Relaxed crystal structures

SbOF (Pnma), relaxed in optB86b-vdW:
{"group": "Pnma", "cell": {"a": 10.607, "b": 4.196, "c": 4.617}, "sites": [["Sb", "4c", 0.1241, 0.25, 0.0045], ["O", "4c", 0.9349, 0.25, 0.9741], ["F", "4c", 0.122, 0.25, 0.4448]]}

SbOF (Pnma), relaxed in r2SCAN+rVV10:
{"group": "Pnma", "cell": {"a": 5.589, "b": 4.028, "c": 8.406}, "sites": [["Sb", "4c", 0.2041, 0.25, 0.0842], ["O", "4c", 0.3772, 0.25, 0.5156], ["F", "4c", 0.3887, 0.25, 0.8844]]}

PbBrF (Pnma), relaxed in r2SCAN+rVV10:
{"group": "Pnma", "cell": {"a": 7.341, "b": 4.127, "c": 9.063}, "sites": [["Pb", "4c", 0.2001, 0.25, 0.0921], ["Br", "4c", 0.4643, 0.25, 0.8226], ["F", "4c", 0.3808, 0.25, 0.4607]]}
